Relaxed surfaces of Pb3Pt3Bi4 (P4/m)

Miller indices refer to the conventional cell with roughly a = 6.8 Å, c = 22.7 Å. A slab's termination, or an adsorbate's site, needn't be the most stable one. Unless it was free, the lattice is the bulk crystal's, which may come from another functional.

A (102) slab (32 Bi, 24 Pb and 24 Pt atoms), relaxed in r2SCAN with the first 29 atoms held:
80
Lattice="6.8338 0 0 0 26.37 0 0 0 27.3235" pbc="T T F"
Pt 0 16.976 11.486
Pb 2.257 15.116 11.776
Bi 1.69 7.812 11.93
Bi 5.129 7.804 11.943
Pt 0 24.216 11.878
Pt 3.417 5.502 12.523
Bi 1.69 21.901 12.478
Bi 5.129 21.894 12.491
Pb 5.622 14.574 12.67
Pt 0 19.498 13.015
Bi 1.711 3.126 13.081
Bi 5.126 3.124 13.083
Pb 5.684 10.872 13.074
Pb 4.522 17.677 13.256
Pt 3.417 0.788 13.662
Pb 2.312 10.27 14.068
Pb 1.15 17.075 14.249
Bi 1.708 24.822 14.241
Bi 5.123 24.821 14.243
Pt 0 8.448 14.309
Pb 1.212 13.372 14.653
Bi 5.144 6.045 14.846
Bi 1.705 6.053 14.833
Pt 3.417 22.445 14.801
Pt 0 3.731 15.445
Bi 1.705 20.142 15.381
Bi 5.144 20.134 15.394
Pb 4.576 12.831 15.547
Pt 0 10.97 15.837
Pb 5.739 13.667 7.508
Pb 2.036 13.267 8.182
Bi 1.6 1.725 8.509
Bi 5.259 1.727 8.51
Bi 5.131 9.143 8.704
Bi 1.624 9.207 8.706
Pb 0.946 16.567 8.775
Pt 6.719 11.38 8.9
Pt 3.417 26.013 9.346
Bi 1.702 23.784 9.445
Bi 5.147 23.792 9.446
Pb 4.675 16.161 9.664
Pt 6.822 7.174 9.827
Bi 1.718 4.871 10.095
Bi 5.112 4.868 10.095
Pt 0.11 14.203 10.137
Pb 4.469 12.402 10.231
Pb 5.914 19.462 10.261
Pt 3.428 21.827 10.361
Pt 0.002 2.627 10.775
Pt 3.414 9.764 10.867
Pb 2.296 18.92 11.09
Pb 1.3 11.764 11.234
Bi 1.663 0.222 11.415
Bi 5.171 0.222 11.413
Bi 1.669 1.373 15.928
Bi 5.166 1.373 15.929
Pb 5.539 16.158 16.075
Pb 4.519 9.032 16.244
Pt 3.425 18.166 16.433
Pt 0.001 25.431 16.656
Pt 3.399 6.285 16.957
Pb 0.899 8.46 17.085
Pb 2.384 15.512 17.078
Pt 6.721 13.71 17.193
Bi 1.655 23.061 17.165
Bi 5.185 23.063 17.175
Pt 0.013 20.649 17.526
Pb 2.163 11.743 17.663
Bi 1.674 4.277 17.847
Bi 5.14 4.291 17.845
Pt 3.415 2.083 17.977
Pt 0.126 16.501 18.411
Pb 5.879 11.345 18.551
Bi 1.718 18.729 18.625
Bi 5.205 18.658 18.623
Pt 3.412 24.453 18.64
Bi 1.624 0.045 18.929
Bi 5.192 0.05 18.937
Pb 4.805 14.651 19.153
Pb 1.122 14.222 19.806

A (102) slab (32 Bi, 24 Pb and 24 Pt atoms), relaxed in r2SCAN with the first 29 atoms held:
80
Lattice="6.8338 0 0 0 26.37 0 0 0 27.3235" pbc="T T F"
Pt 0 20.518 11.486
Pb 2.257 18.658 11.776
Pt 0 1.388 11.878
Bi 5.129 11.346 11.943
Bi 1.69 11.354 11.93
Pt 3.417 9.044 12.523
Bi 1.69 25.443 12.478
Bi 5.129 25.436 12.491
Pb 5.622 18.116 12.67
Pt 0 23.04 13.015
Bi 1.711 6.668 13.081
Bi 5.126 6.666 13.083
Pb 5.684 14.413 13.074
Pb 4.522 21.219 13.256
Pt 3.417 4.33 13.662
Pb 2.312 13.811 14.068
Bi 1.708 1.994 14.241
Bi 5.123 1.993 14.243
Pb 1.15 20.617 14.249
Pt 0 11.99 14.309
Pb 1.212 16.914 14.653
Bi 1.705 9.595 14.833
Bi 5.144 9.587 14.846
Pt 3.417 25.987 14.801
Pt 0 7.273 15.445
Bi 1.705 23.684 15.381
Bi 5.144 23.676 15.394
Pb 4.576 16.372 15.547
Pt 0 14.512 15.837
Bi 1.556 9.698 7.337
Bi 5.261 9.666 7.308
Pb 5.602 17.343 7.537
Pt 3.417 7.647 8.211
Pb 1.99 16.931 8.16
Bi 1.745 5.404 8.317
Bi 5.092 5.406 8.319
Bi 1.634 12.952 8.749
Bi 5.077 12.858 8.765
Pb 0.959 20.269 8.759
Pt 6.669 15.101 8.884
Pt 3.417 3.295 9.266
Bi 1.679 1.033 9.416
Bi 5.173 1.039 9.417
Pt 6.82 10.747 9.611
Pb 4.634 19.818 9.668
Pt 0.096 17.928 10.099
Bi 1.67 8.356 10.244
Bi 5.163 8.365 10.244
Pb 4.409 16.057 10.276
Pb 5.924 23.02 10.261
Pt 3.426 25.551 10.389
Pt 6.83 6.026 10.599
Pt 3.398 13.407 11.001
Pb 2.29 22.456 11.119
Pb 1.249 15.389 11.235
Bi 1.665 3.767 11.365
Bi 5.172 3.77 11.362
Bi 1.618 4.834 16.019
Bi 5.207 4.838 16.024
Pb 5.537 19.72 16.086
Pb 4.574 12.645 16.215
Pt 6.825 2.252 16.366
Pt 3.411 21.699 16.424
Pt 3.376 10.078 16.934
Pb 1.036 12.041 17.078
Pb 2.371 19.067 17.096
Bi 1.708 0.239 17.248
Bi 5.113 0.226 17.243
Pt 6.725 17.285 17.169
Pt 3.41 6.169 17.499
Pt 0.014 24.334 17.482
Pb 2.182 15.349 17.679
Bi 1.583 8.087 17.819
Bi 5.209 8.125 17.811
Pt 0.125 20.102 18.414
Pb 5.936 14.957 18.586
Bi 1.7 22.348 18.597
Bi 5.212 22.272 18.588
Pb 4.801 18.215 19.142
Pb 1.087 17.816 19.823

A (001) slab (16 Bi, 12 Pb and 12 Pt atoms), relaxed in r2SCAN with the first 24 atoms held:
40
Lattice="6.8338 0 0 0 6.8338 0 0 0 35.4954" pbc="T T F"
Pb 2.312 1.15 11.628
Pb 5.684 2.312 11.628
Pb 1.15 4.522 11.628
Pb 4.522 5.684 11.628
Pt 0 0 13.061
Pt 3.417 3.417 13.254
Bi 1.69 1.705 14.837
Bi 5.129 1.69 14.837
Bi 1.705 5.144 14.837
Bi 5.144 5.129 14.837
Pt 3.417 0 16.506
Pt 0 3.417 16.506
Bi 1.708 1.711 18.249
Bi 5.123 1.708 18.249
Bi 1.711 5.126 18.249
Bi 5.126 5.123 18.249
Pt 0 0 19.947
Pt 3.417 3.417 19.947
Bi 1.708 1.711 21.644
Bi 5.123 1.708 21.644
Bi 1.711 5.126 21.644
Bi 5.126 5.123 21.644
Pt 3.417 0 23.387
Pt 0 3.417 23.387
Pt 0 0 7.558
Pb 4.6 1.2 8.627
Pb 1.2 2.234 8.627
Pb 5.633 4.6 8.627
Pb 2.234 5.633 8.627
Pt 0 0 10.314
Bi 1.711 1.708 25.067
Bi 5.126 1.711 25.067
Bi 1.708 5.123 25.067
Bi 5.123 5.126 25.067
Pt 0 0 26.648
Pt 3.417 3.417 26.661
Pb 2.041 1.372 28.324
Pb 5.461 2.041 28.324
Pb 1.372 4.792 28.324
Pb 4.792 5.461 28.324

A (113) slab (48 Bi, 36 Pb and 36 Pt atoms), relaxed in r2SCAN with the first 40 atoms held:
120
Lattice="9.6644 0 0 4.8322 26.8091 0 0 0 25.8412" pbc="T T F"
Pb 8.843 9.933 11.348
Pb 5.654 9.968 11.295
Pb 7.211 13.345 11.51
Bi 2.432 5.938 11.627
Bi 7.233 5.95 11.61
Pt 9.664 14.956 11.667
Bi 4.834 1.767 11.808
Bi 9.662 1.769 11.805
Pb 7.216 16.676 11.796
Bi 7.25 24.415 12.001
Bi 12.079 24.413 12.004
Bi 4.843 20.247 12.177
Bi 9.654 20.23 12.204
Pt 9.664 7.276 12.475
Pt 4.832 7.439 12.579
Pt 2.416 3.234 12.749
Pt 7.248 3.234 12.749
Pb 2.384 9.088 12.663
Pb 4.093 12.458 12.889
Pt 4.832 25.842 12.921
Pt 9.664 25.842 12.921
Pb 10.403 12.418 12.952
Pt 7.248 21.642 13.093
Pt 12.081 21.642 13.093
Pb 12.112 15.788 13.178
Pt 9.664 17.437 13.262
Pt 4.832 17.6 13.367
Bi 4.843 4.646 13.638
Bi 9.654 4.629 13.664
Bi 2.418 0.462 13.837
Bi 7.247 0.46 13.84
Pb 7.28 8.2 14.045
Bi 4.834 23.107 14.036
Bi 9.662 23.109 14.034
Pt 4.832 9.919 14.174
Bi 7.264 18.926 14.232
Bi 12.065 18.937 14.214
Pb 7.286 11.531 14.331
Pb 5.654 14.942 14.493
Pb 8.843 14.908 14.546
Pb 10.563 12.039 7.384
Pb 2.828 15.616 7.415
Bi 7.329 8.247 7.49
Bi 2.46 8.279 7.474
Pb 4.196 12.177 7.487
Bi 4.842 4.198 7.639
Bi 9.679 4.183 7.639
Pb 12.202 19.229 7.828
Bi 2.419 0.16 7.863
Bi 7.252 0.151 7.852
Bi 9.659 22.94 8.046
Bi 4.815 22.876 8.084
Pb 7.434 11.42 8.29
Pt 4.755 17.415 8.277
Pt 4.979 9.624 8.468
Pt 9.698 9.581 8.546
Pt 7.261 5.624 8.686
Pt 2.447 5.656 8.678
Pb 9.176 14.878 8.725
Pt 4.834 1.581 8.838
Pt 9.679 1.589 8.839
Pb 5.797 14.881 8.761
Pb 7.203 18.617 8.834
Pt 7.255 24.302 9.053
Pt 12.061 24.295 9.053
Pt 4.793 20.213 9.229
Pt 9.673 20.348 9.287
Bi 4.855 7.02 9.505
Bi 9.691 6.959 9.511
Bi 2.432 2.979 9.696
Bi 7.251 2.957 9.693
Pb 2.484 10.545 9.823
Bi 4.825 25.716 9.887
Bi 9.665 25.721 9.896
Bi 7.226 21.622 10.093
Bi 12.063 21.621 10.105
Pt 9.572 12.444 10.158
Pb 12.103 13.928 10.182
Pb 10.239 17.556 10.329
Pb 3.733 17.551 10.719
Pb 10.764 7.325 15.122
Pb 4.258 7.319 15.512
Bi 2.434 3.255 15.736
Bi 7.271 3.253 15.748
Pb 2.393 10.948 15.66
Pt 4.925 12.431 15.683
Bi 9.664 25.963 15.945
Pb 12.013 14.33 16.018
Bi 4.839 25.968 15.954
Bi 7.246 21.918 16.149
Bi 12.065 21.896 16.145
Bi 4.805 17.917 16.33
Bi 9.642 17.856 16.337
Pt 4.824 4.528 16.555
Pt 9.703 4.663 16.612
Pt 2.435 0.581 16.788
Pt 7.241 0.574 16.788
Pb 7.294 6.258 17.007
Pt 4.818 23.287 17.002
Pt 9.662 23.295 17.003
Pb 5.321 9.997 17.117
Pb 8.7 9.994 17.081
Pt 12.05 19.22 17.163
Pt 7.236 19.252 17.155
Pt 4.799 15.295 17.296
Pt 9.518 15.252 17.373
Pt 9.742 7.46 17.564
Pb 7.063 13.456 17.551
Bi 4.838 1.935 17.795
Bi 9.682 2 17.757
Pb 2.294 5.647 18.013
Bi 7.245 24.724 17.989
Bi 12.077 24.716 17.978
Bi 4.817 20.693 18.203
Bi 9.655 20.678 18.202
Pb 2.004 9.259 18.426
Pb 10.301 12.699 18.354
Bi 7.168 16.629 18.352
Bi 12.036 16.597 18.367
Pb 3.934 12.836 18.458

A (112) slab (48 Bi, 36 Pb and 36 Pt atoms), relaxed in r2SCAN with the first 64 atoms held:
120
Lattice="9.6644 0 0 0 24.5352 0 0 0 30.1728" pbc="T T F"
Pt 2.416 0.54 11.51
Pt 7.248 0.54 11.51
Pb 8.843 13.239 11.73
Pb 5.654 13.264 11.672
Bi 4.834 2.141 12.198
Bi 9.662 2.142 12.195
Pt 0 20.956 12.374
Pt 4.832 21.135 12.45
Bi 7.233 9.354 12.648
Pb 2.448 19.316 12.565
Bi 2.432 9.346 12.667
Pb 4.093 15.985 12.831
Pb 0.739 15.955 12.9
Bi 2.4 22.594 13.064
Bi 7.264 22.585 13.084
Pb 2.384 12.624 13.167
Pt 0 10.805 13.281
Pt 4.832 10.983 13.357
Bi 4.834 5.262 13.536
Bi 9.662 5.263 13.533
Pb 5.654 18.7 14.001
Pb 8.843 18.675 14.06
Pt 2.416 6.865 14.221
Pt 7.248 6.865 14.221
Bi 2.418 1.191 14.416
Bi 7.247 1.189 14.419
Pb 7.286 15.309 14.407
Pt 4.832 13.694 14.519
Pb 7.28 11.977 14.677
Bi 4.843 8.404 14.864
Bi 9.654 8.392 14.893
Pt 0 2.751 15.086
Pt 4.832 2.751 15.086
Bi 0.011 21.644 15.28
Bi 4.822 21.632 15.309
Pb 2.384 18.06 15.496
Pt 4.832 16.342 15.654
Bi 2.418 4.312 15.753
Bi 7.247 4.31 15.757
Pb 2.379 14.727 15.766
Pt 2.416 23.172 15.952
Pt 7.248 23.172 15.952
Pb 0.821 11.361 16.113
Pb 4.011 11.336 16.172
Bi 0.002 0.238 16.64
Bi 4.83 0.239 16.637
Pt 4.832 19.053 16.816
Pt 0 19.231 16.892
Pb 7.28 17.413 17.006
Bi 7.264 7.442 17.109
Bi 2.4 7.451 17.089
Pb 5.571 14.052 17.341
Pb 8.925 14.081 17.273
Bi 2.432 20.682 17.525
Bi 7.233 20.69 17.506
Pb 7.216 10.72 17.608
Pt 4.832 8.902 17.722
Pt 0 9.08 17.799
Bi 0.002 3.359 17.978
Bi 4.83 3.36 17.974
Pb 0.821 16.797 18.443
Pb 4.011 16.772 18.501
Pt 2.416 4.961 18.662
Pt 7.248 4.961 18.662
Pb 0.693 14.715 7.595
Bi 7.345 10.91 8.228
Bi 2.478 11.009 8.249
Pb 7.267 14.178 8.521
Pb 8.691 17.72 8.596
Bi 0.013 6.921 9
Bi 4.842 6.903 9.001
Pt 5.011 12.288 9.064
Pt 9.61 12.441 9.097
Pb 2.116 17.153 9.741
Pt 2.426 8.544 9.787
Pt 7.289 8.514 9.808
Pb 0.97 20.43 9.775
Bi 7.255 2.975 9.936
Bi 2.413 2.978 9.955
Pb 2.553 13.694 10.077
Pt 9.486 15.477 10.265
Bi 4.838 9.93 10.438
Bi 0.04 9.977 10.414
Pt 0.01 4.568 10.655
Pt 4.831 4.56 10.655
Pb 7.275 20.093 10.823
Bi 4.829 23.572 10.839
Bi 9.657 23.6 10.795
Bi 2.421 6.097 11.244
Bi 7.253 6.066 11.247
Pb 7.056 16.66 11.19
Pt 9.579 18.221 11.364
Pt 0.086 11.816 18.809
Bi 7.244 23.939 18.929
Bi 2.411 23.97 18.926
Pb 2.608 13.376 18.983
Bi 4.836 6.464 19.333
Pb 2.389 9.944 19.35
Bi 0.008 6.436 19.378
Pt 4.834 0.941 19.518
Pt 9.655 0.933 19.518
Bi 4.827 20.106 19.734
Bi 9.624 20.059 19.759
Pt 0.178 14.56 19.907
Pb 7.112 16.342 20.096
Bi 2.409 2.526 20.236
Bi 7.252 2.523 20.218
Pb 8.694 9.606 20.398
Pb 7.548 12.883 20.431
Pt 2.375 21.522 20.365
Pt 7.238 21.492 20.385
Pt 0.055 17.596 21.076
Pt 4.653 17.748 21.108
Bi 4.823 23.133 21.172
Bi 9.652 23.115 21.173
Pb 0.973 12.317 21.577
Pb 2.397 15.859 21.652
Bi 7.186 19.027 21.924
Bi 2.32 19.126 21.945
Pb 8.971 15.321 22.578

A (103) slab (48 Bi, 36 Pb and 36 Pt atoms), relaxed in r2SCAN with the first 50 atoms held:
120
Lattice="6.8338 0 0 0 30.4775 0 0 0 29.1964" pbc="T T F"
Pt 0 8.343 11.429
Pt 0 3.499 11.642
Bi 1.711 5.938 11.551
Bi 5.126 5.936 11.553
Pb 4.522 27.295 11.741
Bi 1.69 1.113 11.787
Bi 5.129 1.103 11.798
Pt 0 29.129 11.853
Pb 1.212 22.802 12.287
Pb 1.15 26.514 12.6
Pb 4.522 18.322 12.819
Pt 0 20.218 12.988
Pb 4.576 22.099 13.06
Pt 3.417 15.594 13.402
Bi 1.69 13.271 13.604
Bi 5.129 13.261 13.615
Pt 3.417 10.889 13.743
Pb 1.15 17.541 13.678
Bi 5.126 8.449 13.837
Bi 1.711 8.451 13.835
Pt 3.417 6.045 13.957
Bi 1.708 3.641 14.077
Bi 5.123 3.639 14.079
Pt 3.417 1.201 14.171
Pb 5.684 25.027 14.235
Bi 1.705 29.307 14.299
Bi 5.144 29.297 14.31
Pt 3.417 26.974 14.512
Pb 2.257 20.468 14.854
Pt 0 22.35 14.926
Pb 2.312 24.246 15.095
Pb 5.684 16.054 15.314
Pb 5.622 19.765 15.627
Bi 1.705 10.987 16.116
Bi 5.144 10.977 16.127
Pt 0 13.439 16.061
Pb 2.312 15.273 16.173
Pt 0 8.591 16.271
Bi 1.708 6.154 16.361
Bi 5.123 6.152 16.363
Pt 0 3.747 16.485
Bi 1.711 1.341 16.607
Bi 5.126 1.339 16.609
Pt 0 29.38 16.699
Pb 4.522 22.698 16.797
Bi 1.69 26.994 16.844
Pt 0 24.532 16.91
Bi 5.129 26.983 16.855
Pb 1.212 18.205 17.343
Pb 1.15 21.917 17.657
Pb 1.149 26.648 7.352
Pb 1.564 0.586 7.751
Pb 4.684 22.467 7.774
Pb 4.775 26.22 7.869
Pb 1.428 21.827 8.188
Pt 0.005 24.257 8.371
Bi 5.174 17.62 8.455
Bi 1.861 17.678 8.489
Bi 1.813 12.973 8.729
Bi 5.083 12.963 8.723
Pt 3.63 19.953 8.696
Bi 1.775 8.262 8.984
Bi 5.063 8.255 8.988
Pt 3.48 15.326 8.991
Bi 1.652 3.577 9.148
Pb 5.77 29.635 9.11
Bi 5.106 3.532 9.207
Pt 3.429 10.622 9.209
Pt 3.427 5.923 9.375
Pt 3.43 1.363 9.611
Pb 2.376 24.801 9.766
Pt 6.706 26.936 9.899
Pb 2.221 28.774 9.942
Pb 5.96 20.537 10.19
Pb 5.518 24.294 10.739
Pt 0.021 17.907 10.854
Pt 0.035 13.145 11.095
Bi 1.697 15.54 11.086
Bi 5.231 15.533 11.122
Pb 2.291 19.786 11.127
Bi 5.186 10.748 11.35
Bi 1.677 10.732 11.353
Pb 4.546 13.72 17.995
Pt 6.808 15.691 18.025
Pb 4.514 17.435 18.347
Bi 1.907 8.581 18.505
Pt 3.428 11.003 18.526
Bi 5.218 8.613 18.696
Bi 1.793 3.818 18.847
Pb 0.99 12.968 18.787
Bi 5.141 3.805 18.876
Pt 3.503 6.188 18.897
Pb 5.284 20.538 19.012
Bi 1.759 29.547 19.098
Bi 5.086 29.537 19.098
Pt 3.437 1.455 19.158
Bi 1.706 24.774 19.333
Bi 5.034 24.726 19.366
Pt 3.407 27.126 19.356
Pt 0.118 18.085 19.935
Pt 3.298 22.459 19.893
Pb 2.106 15.986 20.077
Pb 5.328 11.389 20.558
Pt 0.263 8.224 20.652
Pb 2.582 19.608 20.679
Pb 5.848 15.525 20.76
Pt 0.072 3.803 21.018
Pb 1.752 10.584 21.022
Pt 0.172 20.777 21.12
Pt 0.005 29.654 21.235
Bi 1.864 6.093 21.313
Bi 5.298 6.173 21.284
Bi 1.693 1.508 21.517
Bi 5.223 1.528 21.508
Pt 6.809 25.052 21.476
Bi 1.647 27.345 21.735
Bi 5.157 27.354 21.725
Bi 5.238 22.706 22.046
Pb 5.399 18.8 22.144
Bi 1.674 22.86 22.162

A (101) slab (32 Bi, 24 Pb and 24 Pt atoms), relaxed in r2SCAN with the first 36 atoms held:
80
Lattice="6.8338 0 0 0 23.5643 0 0 0 28.538" pbc="T T F"
Pt 0 13.093 11.498
Bi 1.708 7.681 11.64
Bi 5.123 7.68 11.643
Pb 2.257 21.231 11.66
Pt 0 2.219 11.773
Pb 1.15 18.082 11.855
Pt 3.417 16.205 12.441
Pb 4.522 0.515 12.458
Bi 1.708 10.93 12.625
Bi 5.123 10.93 12.628
Pb 5.622 20.928 12.66
Pt 3.417 5.517 12.772
Pb 1.15 0.178 13.57
Bi 1.69 14.193 13.62
Bi 5.129 14.189 13.635
Pt 0 8.809 13.77
Bi 1.705 3.43 13.906
Bi 5.144 3.425 13.92
Pb 5.684 17.441 13.97
Pt 3.417 12.102 14.768
Bi 1.711 6.689 14.913
Bi 5.126 6.688 14.915
Pb 1.212 20.255 14.88
Pt 3.417 1.414 15.099
Pb 2.312 17.104 15.082
Pb 5.684 23.101 15.685
Pt 0 15.399 15.767
Bi 1.711 9.939 15.897
Bi 5.126 9.938 15.9
Pb 4.576 19.952 15.88
Pt 0 4.526 16.042
Pt 0 18.222 16.622
Pb 2.312 22.764 16.797
Bi 1.705 13.209 16.869
Bi 5.144 13.205 16.883
Pt 3.417 7.818 17.04
Bi 5.342 5.086 7.416
Bi 1.574 4.991 7.466
Pb 5.542 19.085 7.788
Bi 1.837 8.288 8.341
Bi 5.035 8.316 8.349
Pt 0.037 10.246 8.271
Pb 0.913 22.264 8.329
Pb 1.951 18.832 8.505
Pt 3.533 3.496 8.799
Pb 5.846 1.598 9.005
Pb 4.571 21.943 9.279
Bi 1.779 11.889 9.44
Bi 5.084 11.852 9.42
Pt 0.01 6.408 9.535
Pt 6.586 17.304 9.663
Pb 2.291 1.165 10.131
Pt 0.06 20.285 10.124
Bi 5.062 15.123 10.315
Bi 1.587 15.213 10.25
Pt 3.428 9.729 10.486
Bi 1.712 4.383 10.719
Bi 5.192 4.391 10.786
Pb 4.316 18.508 10.815
Pt 6.779 22.995 11.011
Bi 1.626 2.465 17.197
Bi 5.169 2.425 17.252
Pb 4.57 16.511 17.378
Pt 6.77 20.939 17.37
Pt 0.05 0.31 18.033
Pt 0.042 11.227 18.106
Bi 1.631 5.91 18.198
Bi 5.192 5.882 18.17
Pb 2.248 19.315 18.276
Pb 0.981 16.099 18.498
Pt 3.392 3.956 18.555
Pt 3.349 14.319 18.752
Pb 4.726 22.293 19.04
Bi 5.232 9.094 19.134
Bi 1.7 9.107 19.157
Pb 5.933 19.06 19.308
Pb 1.08 22.042 19.877
Pt 3.484 10.796 20.153
Bi 1.598 12.681 20.212
Bi 5.265 12.789 20.151

A (111) slab (48 Bi, 36 Pb and 36 Pt atoms), relaxed in r2SCAN with the first 58 atoms held:
120
Lattice="9.6644 0 0 4.8322 23.0635 0 0 0 29.9364" pbc="T T F"
Bi 2.432 2.99 11.546
Bi 7.233 2.995 11.525
Pb 12.112 22.745 11.666
Pb 5.654 16.635 11.955
Pb 8.843 16.622 12.017
Bi 7.25 6.329 12.248
Bi 2.414 6.328 12.252
Pt 4.832 7.988 12.606
Pt 9.664 7.988 12.606
Pb 4.093 19.528 12.569
Pb 10.403 19.512 12.642
Bi 2.414 9.648 12.963
Bi 7.25 9.649 12.96
Pb 5.654 22.418 13.194
Pb 8.843 22.405 13.256
Pb 12.049 16.294 13.546
Bi 7.233 12.986 13.666
Bi 12.096 12.982 13.686
Bi 4.843 2.49 13.882
Bi 9.654 2.483 13.913
Pt 9.664 14.532 14.008
Pt 4.832 14.721 14.048
Pt 2.416 4.118 14.247
Pt 7.248 4.118 14.247
Pb 7.286 19.169 14.246
Bi 4.834 5.822 14.614
Bi 9.662 5.822 14.611
Pt 4.832 17.605 14.666
Pb 12.049 22.077 14.785
Pb 7.28 15.95 15.152
Bi 4.834 9.142 15.326
Bi 9.662 9.142 15.322
Pt 4.832 20.423 15.27
Pt 2.416 10.846 15.689
Pt 7.248 10.846 15.689
Pb 12.043 18.859 15.691
Pt 9.664 0.243 15.888
Pt 4.832 0.432 15.929
Bi 4.843 12.481 16.023
Bi 9.654 12.474 16.054
Bi 2.4 1.982 16.25
Bi 7.264 1.978 16.271
Pb 7.28 21.733 16.391
Pb 4.011 15.609 16.742
Pb 10.486 15.623 16.68
Bi 2.418 5.316 16.973
Bi 7.247 5.315 16.977
Pt 4.832 6.976 17.331
Pt 9.664 6.976 17.331
Pb 8.925 18.515 17.294
Pb 5.571 18.5 17.367
Bi 2.418 8.636 17.684
Bi 7.247 8.635 17.688
Pb 10.486 21.406 17.919
Pb 13.675 21.392 17.981
Pb 7.216 15.282 18.271
Bi 7.264 11.969 18.411
Bi 12.065 11.974 18.391
Pb 10.357 17.354 7.621
Pb 8.702 20.445 8.085
Pb 5.752 0.263 8.742
Pb 7.259 17.014 8.651
Bi 7.346 13.741 8.977
Bi 12.143 13.843 8.991
Bi 4.818 3.606 9.134
Bi 9.652 3.575 9.155
Pb 11.785 20.098 9.281
Pt 5.014 15.263 9.53
Pt 9.6 15.435 9.551
Pb 2.441 0.059 9.842
Pt 2.404 5.094 9.784
Pt 7.243 5.105 9.772
Bi 4.831 6.796 9.832
Bi 9.656 6.755 9.805
Pt 9.499 18.532 10.143
Pb 12.214 16.815 10.291
Bi 4.836 10.063 10.507
Bi 9.685 10.079 10.512
Pt 9.609 21.452 10.721
Pb 7.061 19.861 10.828
Pt 7.289 11.753 11.032
Pt 12.092 11.766 11.012
Pt 4.765 1.358 11.172
Pt 9.708 1.586 11.205
Bi 9.707 13.301 11.337
Bi 4.838 13.271 11.381
Bi 4.8 1.581 18.65
Bi 9.665 1.599 18.6
Pt 4.79 13.44 18.739
Pt 9.711 13.637 18.79
Pt 2.399 3.156 19.146
Pt 7.24 3.171 19.091
Pb 12.265 18.143 19.113
Pt 9.717 16.568 19.236
Bi 4.821 4.854 19.316
Bi 9.661 4.86 19.328
Pb 7.132 21.146 19.638
Pt 9.811 19.456 19.781
Bi 4.837 8.405 19.989
Bi 9.667 8.404 19.979
Pb 12.024 14.871 20.14
Pt 2.442 9.936 20.339
Pt 7.243 9.937 20.349
Pt 9.742 22.49 20.412
Pt 14.355 22.656 20.446
Pb 7.53 17.939 20.696
Bi 4.842 11.6 20.87
Bi 9.7 11.579 20.906
Bi 7.179 1.068 21.05
Bi 2.378 0.979 21.058
Pb 8.597 14.736 21.202
Pb 12.102 20.853 21.293
Bi 7.243 4.698 21.748
Pt 4.824 6.262 21.721
Pt 9.677 6.278 21.724
Bi 2.418 4.658 21.767
Pb 10.62 17.557 21.877
Bi 2.416 7.833 22.347
Bi 7.256 7.847 22.36
Pb 9.027 20.597 22.369

A (110) slab (48 Bi, 36 Pb and 36 Pt atoms), relaxed in r2SCAN with the first 58 atoms held:
120
Lattice="9.6644 0 0 0 22.5516 0 0 0 29.0312" pbc="T T F"
Pb 0.739 0 12.137
Pb 4.093 0 12.062
Pb 5.654 2.957 12.068
Pb 8.843 2.957 12.131
Bi 0.011 6.167 12.084
Bi 4.822 6.167 12.115
Pt 2.416 7.835 12.1
Pt 7.248 7.835 12.1
Bi 0.002 9.578 12.101
Bi 4.83 9.578 12.098
Bi 0.002 12.974 12.101
Bi 4.83 12.974 12.098
Pt 2.416 14.716 12.1
Pt 7.248 14.716 12.1
Bi 0.011 16.385 12.084
Bi 4.822 16.385 12.115
Pb 5.654 19.595 12.068
Pb 8.843 19.595 12.131
Pb 2.384 2.957 13.694
Pb 2.384 19.595 13.694
Pb 7.286 0 13.777
Pt 4.832 1.441 14.516
Pt 4.832 4.39 14.516
Pt 0 4.584 14.516
Bi 2.432 6.167 14.526
Bi 7.233 6.167 14.505
Bi 2.414 9.578 14.518
Bi 7.25 9.578 14.514
Pt 0 11.276 14.516
Pt 4.832 11.276 14.516
Bi 2.414 12.974 14.518
Bi 7.25 12.974 14.514
Bi 2.432 16.385 14.526
Bi 7.233 16.385 14.505
Pt 0 17.968 14.516
Pt 4.832 18.162 14.516
Pt 4.832 21.111 14.516
Pb 2.379 0 15.255
Pb 7.28 2.957 15.337
Pb 7.28 19.595 15.337
Pb 8.925 0 16.894
Pb 0.821 2.957 16.9
Bi 4.843 6.167 16.916
Bi 9.654 6.167 16.947
Pt 2.416 7.835 16.932
Pt 7.248 7.835 16.932
Bi 4.834 9.578 16.933
Bi 9.662 9.578 16.93
Bi 4.834 12.974 16.933
Bi 9.662 12.974 16.93
Pt 2.416 14.716 16.932
Pt 7.248 14.716 16.932
Bi 4.843 16.385 16.916
Bi 9.654 16.385 16.947
Pb 0.821 19.595 16.9
Pb 5.571 0 16.969
Pb 4.011 2.957 16.964
Pb 4.011 19.595 16.964
Bi 4.829 6.25 7.335
Bi 9.656 6.292 7.269
Bi 0.008 9.52 7.262
Bi 4.829 9.468 7.253
Bi 0.008 13.031 7.262
Bi 4.829 13.083 7.253
Bi 4.829 16.301 7.335
Bi 9.656 16.259 7.269
Pb 8.492 0 7.417
Pb 0.547 2.889 7.365
Pb 0.547 19.662 7.365
Pt 2.414 7.827 7.641
Pt 2.414 14.725 7.641
Pt 7.249 7.825 7.654
Pt 7.249 14.726 7.654
Pb 2 0 8.407
Pb 7.145 2.895 8.586
Pb 7.145 19.656 8.586
Pt -0.001 11.276 9.607
Pt 4.828 11.276 9.568
Pt 9.625 4.378 9.688
Pt 4.903 4.627 9.68
Bi 2.384 6.017 9.731
Bi 2.42 9.614 9.741
Bi 7.244 9.625 9.744
Bi 2.42 12.938 9.741
Bi 7.244 12.927 9.744
Bi 2.384 16.535 9.731
Pt 4.903 17.924 9.68
Pt 9.625 18.174 9.688
Bi 7.31 6.054 9.775
Bi 7.31 16.498 9.775
Pt 9.538 1.445 9.857
Pt 9.538 21.106 9.857
Pb 7.028 0 10.31
Pb 2.522 2.766 10.284
Pb 2.522 19.786 10.284
Pb 2.595 0 18.724
Pb 7.159 2.95 18.704
Pb 7.159 19.602 18.704
Pt 0.09 1.45 19.149
Pt 4.85 11.276 19.106
Pt 9.66 11.276 19.101
Pt 0.09 21.101 19.149
Pt 0.084 4.462 19.156
Pt 4.739 4.613 19.167
Pt 4.739 17.939 19.167
Pt 0.084 18.09 19.156
Bi 7.245 6.14 19.39
Bi 2.374 6.194 19.38
Bi 7.256 9.64 19.388
Bi 2.414 9.667 19.392
Bi 2.414 12.885 19.392
Bi 7.256 12.912 19.388
Bi 2.374 16.358 19.38
Bi 7.245 16.411 19.39
Pb 2.453 3.038 20.34
Pb 2.453 19.513 20.34
Pb 7.636 0 20.522
Pb 9.084 3.056 21.506
Pb 9.084 19.496 21.506
Pb 1.051 0 21.583
